Relaxed structures from a DFT study of SiClCH3 adsorbed on Si-terminated NbSi2(10-12)

They can include metastable forms and reference structures, such as a clean host or a free molecule. Learned potentials proposed many of the starting structures, and made any amorphous part.

A slab (CClH3Nb27Si61), relaxed in rev-vdW-DF2 with the first 45 atoms held:
93
Lattice="14.3393 0 0 -4.658 10.7008 0 0 0 25" pbc="T T F"
Si 10.837 1.617 6
Si 6.56 2.243 6.037
Si -0.275 5.184 6
Si 9.787 5.81 6.037
Si 2.952 8.751 6
Si -1.325 9.377 6.037
Si 13.782 0.504 6.487
Si 2.67 4.071 6.487
Si 5.897 7.638 6.487
Nb 8.364 0.541 6.881
Si 4.105 1.081 6.863
Nb 11.592 4.108 6.881
Si 7.332 4.648 6.863
Nb 0.479 7.674 6.881
Si 10.559 8.215 6.863
Nb 0.284 2.986 7.313
Nb 3.511 6.553 7.313
Nb 6.738 10.12 7.313
Nb 1.702 0.082 7.744
Nb 4.929 3.648 7.744
Nb 8.156 7.215 7.744
Si 9.119 3.031 7.763
Si -1.993 6.598 7.763
Si 1.234 10.165 7.763
Si 12.238 1.901 8.138
Si 1.126 5.468 8.138
Si 4.353 9.035 8.138
Si 6.803 2.023 8.588
Si 2.526 2.649 8.626
Si 10.03 5.59 8.588
Si 5.753 6.216 8.626
Si -1.082 9.157 8.588
Si 8.981 9.783 8.626
Si 9.748 0.911 9.076
Si -1.364 4.478 9.076
Si 1.863 8.045 9.076
Nb 4.331 0.947 9.47
Si 0.071 1.487 9.451
Nb 7.558 4.514 9.47
Si 3.298 5.054 9.451
Nb 10.785 8.081 9.47
Si 6.525 8.621 9.451
Nb 10.589 3.393 9.901
Nb -0.523 6.96 9.901
Nb 2.704 10.526 9.901
Nb 12.005 0.494 10.303
Si 5.091 3.424 10.32
Nb 0.892 4.064 10.311
Si 8.314 6.993 10.321
Nb 4.122 7.623 10.312
Si -2.819 10.556 10.316
Si 8.219 2.313 10.706
Si 11.441 5.875 10.71
Si 0.334 9.42 10.75
Si 2.727 2.432 11.217
Si 12.836 3.063 11.178
Si 5.958 5.998 11.249
Si 1.72 6.64 11.181
Si 9.183 9.57 11.248
Si 4.956 10.196 11.168
Si 5.706 1.321 11.724
Si 8.928 4.902 11.713
Si -2.17 8.479 11.699
Nb 0.307 1.379 12.028
Nb 3.542 4.955 12.035
Nb 6.768 8.515 12.036
Si 10.472 1.892 12.203
Si -0.615 5.428 12.201
Si 2.584 9.021 12.211
Nb 3.341 0.227 12.441
Nb 6.583 3.772 12.413
Nb 9.809 7.351 12.419
Nb 7.994 0.903 12.848
Si 12.278 0.211 12.941
Nb 11.186 4.423 12.853
Nb 0.078 8.002 12.937
Si 1.195 3.749 12.952
Si 4.402 7.369 12.951
Si 4.172 2.671 13.181
Si 7.407 6.206 13.22
Si -3.677 9.78 13.235
Si -2.225 6.764 13.481
Si 12.785 2.569 13.572
Si 8.924 3.29 13.596
Si 1.74 6.155 13.558
Si 4.947 9.751 13.562
Si 1.153 10.454 13.632
Si -0.882 10.529 14.905
Cl -0.578 8.444 15.595
H 3.691 1.797 16.4
C 3.602 0.713 16.555
H 2.604 0.499 16.97
H 4.363 0.378 17.273

A slab (CClH3Nb27Si61), relaxed in rev-vdW-DF2 with the first 45 atoms held:
93
Lattice="14.3393 0 0 -4.658 10.7008 0 0 0 25" pbc="T T F"
Si 10.837 1.617 6
Si 6.56 2.243 6.037
Si -0.275 5.184 6
Si 9.787 5.81 6.037
Si 2.952 8.751 6
Si -1.325 9.377 6.037
Si 13.782 0.504 6.487
Si 2.67 4.071 6.487
Si 5.897 7.638 6.487
Nb 8.364 0.541 6.881
Si 4.105 1.081 6.863
Nb 11.592 4.108 6.881
Si 7.332 4.648 6.863
Nb 0.479 7.674 6.881
Si 10.559 8.215 6.863
Nb 0.284 2.986 7.313
Nb 3.511 6.553 7.313
Nb 6.738 10.12 7.313
Nb 1.702 0.082 7.744
Nb 4.929 3.648 7.744
Nb 8.156 7.215 7.744
Si 9.119 3.031 7.763
Si -1.993 6.598 7.763
Si 1.234 10.165 7.763
Si 12.238 1.901 8.138
Si 1.126 5.468 8.138
Si 4.353 9.035 8.138
Si 6.803 2.023 8.588
Si 2.526 2.649 8.626
Si 10.03 5.59 8.588
Si 5.753 6.216 8.626
Si -1.082 9.157 8.588
Si 8.981 9.783 8.626
Si 9.748 0.911 9.076
Si -1.364 4.478 9.076
Si 1.863 8.045 9.076
Nb 4.331 0.947 9.47
Si 0.071 1.487 9.451
Nb 7.558 4.514 9.47
Si 3.298 5.054 9.451
Nb 10.785 8.081 9.47
Si 6.525 8.621 9.451
Nb 10.589 3.393 9.901
Nb -0.523 6.96 9.901
Nb 2.704 10.526 9.901
Nb 12.006 0.495 10.308
Si 5.088 3.424 10.323
Nb 0.893 4.058 10.31
Si 8.308 6.99 10.325
Nb 4.118 7.627 10.306
Si -2.804 10.56 10.321
Si 8.217 2.302 10.713
Si 11.448 5.872 10.713
Si 0.34 9.446 10.7
Si 2.731 2.425 11.237
Si 12.835 3.069 11.187
Si 1.727 6.662 11.232
Si 4.951 10.202 11.178
Si 5.957 6 11.261
Si 9.176 9.561 11.251
Si 5.71 1.333 11.706
Si 8.934 4.893 11.713
Si -2.188 8.471 11.71
Nb 0.304 1.375 12.037
Nb 3.544 4.945 12.034
Nb 6.76 8.517 12.038
Si 10.457 1.901 12.213
Si -0.634 5.462 12.217
Si 2.573 9.039 12.206
Nb 3.359 0.209 12.401
Nb 6.584 3.773 12.411
Nb 9.81 7.34 12.411
Si 12.261 0.22 12.945
Nb 7.961 0.886 12.874
Si 1.16 3.726 12.941
Nb 11.196 4.452 12.868
Si 4.384 7.366 12.936
Nb 0.077 8.053 12.882
Si 4.186 2.639 13.204
Si 7.43 6.2 13.217
Si -3.698 9.765 13.211
Si 12.779 2.576 13.582
Si 8.916 3.298 13.608
Si 1.692 5.982 13.601
Si -2.197 6.857 13.579
Si 4.939 9.751 13.574
Si 1.033 10.428 13.621
Si 0.883 7.499 15.284
H -0.68 5.82 16.221
Cl 2.551 8.376 16.228
C 0.021 6.546 16.658
H 0.742 6.023 17.3
H -0.554 7.25 17.28

A slab (CClH3Nb27Si61), relaxed in rev-vdW-DF2 with the first 45 atoms held:
93
Lattice="14.3393 0 0 -4.658 10.7008 0 0 0 25" pbc="T T F"
Si 10.837 1.617 6
Si 6.56 2.243 6.037
Si -0.275 5.184 6
Si 9.787 5.81 6.037
Si 2.952 8.751 6
Si -1.325 9.377 6.037
Si 13.782 0.504 6.487
Si 2.67 4.071 6.487
Si 5.897 7.638 6.487
Nb 8.364 0.541 6.881
Si 4.105 1.081 6.863
Nb 11.592 4.108 6.881
Si 7.332 4.648 6.863
Nb 0.479 7.674 6.881
Si 10.559 8.215 6.863
Nb 0.284 2.986 7.313
Nb 3.511 6.553 7.313
Nb 6.738 10.12 7.313
Nb 1.702 0.082 7.744
Nb 4.929 3.648 7.744
Nb 8.156 7.215 7.744
Si 9.119 3.031 7.763
Si -1.993 6.598 7.763
Si 1.234 10.165 7.763
Si 12.238 1.901 8.138
Si 1.126 5.468 8.138
Si 4.353 9.035 8.138
Si 6.803 2.023 8.588
Si 2.526 2.649 8.626
Si 10.03 5.59 8.588
Si 5.753 6.216 8.626
Si -1.082 9.157 8.588
Si 8.981 9.783 8.626
Si 9.748 0.911 9.076
Si -1.364 4.478 9.076
Si 1.863 8.045 9.076
Nb 4.331 0.947 9.47
Si 0.071 1.487 9.451
Nb 7.558 4.514 9.47
Si 3.298 5.054 9.451
Nb 10.785 8.081 9.47
Si 6.525 8.621 9.451
Nb 10.589 3.393 9.901
Nb -0.523 6.96 9.901
Nb 2.704 10.526 9.901
Nb 12.013 0.488 10.307
Si 5.085 3.429 10.323
Nb 0.894 4.056 10.304
Si 8.302 6.995 10.33
Nb 4.12 7.628 10.312
Si -2.793 10.571 10.319
Si 8.22 2.303 10.71
Si 11.458 5.87 10.71
Si 0.33 9.435 10.714
Si 12.829 3.064 11.174
Si 5.954 5.998 11.244
Si 1.723 6.636 11.182
Si 4.946 10.208 11.184
Si 2.73 2.433 11.254
Si 9.2 9.551 11.281
Si 5.707 1.335 11.711
Si 8.935 4.89 11.7
Si -2.223 8.476 11.779
Nb 0.304 1.4 12.032
Nb 3.538 4.954 12.038
Nb 6.754 8.525 12.033
Si 10.456 1.892 12.205
Si -0.618 5.445 12.181
Si 2.579 9.031 12.214
Nb 3.364 0.207 12.41
Nb 6.588 3.778 12.415
Nb 9.817 7.303 12.448
Si 12.272 0.231 12.938
Nb 7.963 0.892 12.867
Si 1.169 3.794 12.943
Nb 11.193 4.441 12.864
Nb 0.073 8.016 12.868
Si 4.39 7.356 12.952
Si 4.191 2.637 13.216
Si 7.417 6.209 13.22
Si -3.712 9.9 13.278
Si 12.811 2.602 13.578
Si 8.926 3.29 13.604
Si 1.697 6.17 13.581
Si -2.145 6.772 13.587
Si 4.898 9.721 13.577
Si 1.035 10.426 13.591
Si 9.759 8.283 14.878
H 7.426 9.002 15.426
C 8.342 8.811 16
Cl -3.016 8.046 16.301
H 8.611 9.71 16.575
H 8.151 7.993 16.712

A slab (CClH3Nb27Si61), relaxed in rev-vdW-DF2 with the first 45 atoms held:
93
Lattice="14.3393 0 0 -4.658 10.7008 0 0 0 25" pbc="T T F"
Si 10.837 1.617 6
Si 6.56 2.243 6.037
Si -0.275 5.184 6
Si 9.787 5.81 6.037
Si 2.952 8.751 6
Si -1.325 9.377 6.037
Si 13.782 0.504 6.487
Si 2.67 4.071 6.487
Si 5.897 7.638 6.487
Nb 8.364 0.541 6.881
Si 4.105 1.081 6.863
Nb 11.592 4.108 6.881
Si 7.332 4.648 6.863
Nb 0.479 7.674 6.881
Si 10.559 8.215 6.863
Nb 0.284 2.986 7.313
Nb 3.511 6.553 7.313
Nb 6.738 10.12 7.313
Nb 1.702 0.082 7.744
Nb 4.929 3.648 7.744
Nb 8.156 7.215 7.744
Si 9.119 3.031 7.763
Si -1.993 6.598 7.763
Si 1.234 10.165 7.763
Si 12.238 1.901 8.138
Si 1.126 5.468 8.138
Si 4.353 9.035 8.138
Si 6.803 2.023 8.588
Si 2.526 2.649 8.626
Si 10.03 5.59 8.588
Si 5.753 6.216 8.626
Si -1.082 9.157 8.588
Si 8.981 9.783 8.626
Si 9.748 0.911 9.076
Si -1.364 4.478 9.076
Si 1.863 8.045 9.076
Nb 4.331 0.947 9.47
Si 0.071 1.487 9.451
Nb 7.558 4.514 9.47
Si 3.298 5.054 9.451
Nb 10.785 8.081 9.47
Si 6.525 8.621 9.451
Nb 10.589 3.393 9.901
Nb -0.523 6.96 9.901
Nb 2.704 10.526 9.901
Nb 12.006 0.494 10.308
Si 5.089 3.424 10.322
Nb 0.894 4.058 10.31
Si 8.309 6.99 10.324
Nb 4.118 7.628 10.309
Si -2.804 10.561 10.321
Si 8.218 2.301 10.713
Si 11.448 5.872 10.716
Si 0.34 9.445 10.698
Si 2.729 2.427 11.244
Si 12.834 3.067 11.186
Si 1.725 6.658 11.226
Si 4.95 10.201 11.176
Si 5.957 6 11.259
Si 9.178 9.562 11.251
Si 5.712 1.331 11.706
Si 8.934 4.892 11.713
Si -2.188 8.47 11.705
Nb 0.305 1.377 12.038
Nb 3.546 4.944 12.033
Nb 6.762 8.517 12.036
Si 10.458 1.901 12.214
Si -0.636 5.463 12.22
Si 2.575 9.037 12.21
Nb 3.359 0.208 12.402
Nb 6.584 3.772 12.41
Nb 9.809 7.34 12.412
Si 12.261 0.226 12.943
Nb 7.961 0.885 12.876
Si 1.146 3.745 12.941
Nb 11.194 4.45 12.869
Si 4.389 7.376 12.938
Nb 0.072 8.047 12.88
Si 4.193 2.637 13.205
Si 7.429 6.2 13.215
Si -3.693 9.766 13.21
Si 12.791 2.586 13.584
Si 8.915 3.298 13.61
Si 1.717 6.009 13.596
Si -2.199 6.859 13.576
Si 4.961 9.769 13.573
Si 1.033 10.424 13.622
Si 0.841 7.497 15.29
H 2.941 8.735 15.782
C 2.195 8.199 16.388
Cl -0.275 6.256 16.577
H 2.689 7.406 16.966
H 1.747 8.916 17.094

A slab (CClH3Nb27Si61), relaxed in rev-vdW-DF2 with the first 45 atoms held:
93
Lattice="14.3393 0 0 -4.658 10.7008 0 0 0 25" pbc="T T F"
Si 10.837 1.617 6
Si 6.56 2.243 6.037
Si -0.275 5.184 6
Si 9.787 5.81 6.037
Si 2.952 8.751 6
Si -1.325 9.377 6.037
Si 13.782 0.504 6.487
Si 2.67 4.071 6.487
Si 5.897 7.638 6.487
Nb 8.364 0.541 6.881
Si 4.105 1.081 6.863
Nb 11.592 4.108 6.881
Si 7.332 4.648 6.863
Nb 0.479 7.674 6.881
Si 10.559 8.215 6.863
Nb 0.284 2.986 7.313
Nb 3.511 6.553 7.313
Nb 6.738 10.12 7.313
Nb 1.702 0.082 7.744
Nb 4.929 3.648 7.744
Nb 8.156 7.215 7.744
Si 9.119 3.031 7.763
Si -1.993 6.598 7.763
Si 1.234 10.165 7.763
Si 12.238 1.901 8.138
Si 1.126 5.468 8.138
Si 4.353 9.035 8.138
Si 6.803 2.023 8.588
Si 2.526 2.649 8.626
Si 10.03 5.59 8.588
Si 5.753 6.216 8.626
Si -1.082 9.157 8.588
Si 8.981 9.783 8.626
Si 9.748 0.911 9.076
Si -1.364 4.478 9.076
Si 1.863 8.045 9.076
Nb 4.331 0.947 9.47
Si 0.071 1.487 9.451
Nb 7.558 4.514 9.47
Si 3.298 5.054 9.451
Nb 10.785 8.081 9.47
Si 6.525 8.621 9.451
Nb 10.589 3.393 9.901
Nb -0.523 6.96 9.901
Nb 2.704 10.526 9.901
Nb 12.007 0.484 10.299
Si 5.079 3.421 10.316
Nb 0.889 4.062 10.308
Si 8.32 7.009 10.312
Nb 4.127 7.627 10.313
Si -2.799 10.558 10.319
Si 8.215 2.292 10.703
Si 11.451 5.867 10.708
Si 0.336 9.438 10.708
Si 2.712 2.422 11.231
Si 12.837 3.062 11.172
Si 1.724 6.636 11.18
Si 4.946 10.198 11.176
Si 5.951 5.997 11.297
Si 9.182 9.569 11.25
Si 5.705 1.325 11.708
Si 8.921 4.891 11.727
Si -2.166 8.465 11.707
Nb 0.309 1.381 12.04
Nb 3.534 4.947 12.033
Nb 6.766 8.537 12.027
Si 10.492 1.894 12.211
Si -0.648 5.464 12.209
Si 2.566 9.023 12.212
Nb 3.363 0.202 12.4
Nb 6.567 3.758 12.4
Nb 9.832 7.34 12.384
Nb 7.965 0.883 12.849
Si 12.275 0.222 12.94
Si 1.157 3.795 12.944
Nb 11.199 4.46 12.859
Nb 0.084 8.018 12.861
Si 4.371 7.365 12.955
Si 4.149 2.638 13.185
Si 7.508 6.319 13.223
Si -3.68 9.775 13.2
Si 12.827 2.617 13.565
Si 8.894 3.263 13.611
Si 1.682 6.153 13.578
Si -2.19 6.854 13.592
Si 4.931 9.75 13.576
Si 1.046 10.427 13.607
Si 7.913 4.899 15.054
Cl 6.121 4.109 15.865
H 9.792 6.039 16.199
C 8.859 5.564 16.533
H 8.242 6.302 17.066
H 9.099 4.737 17.219
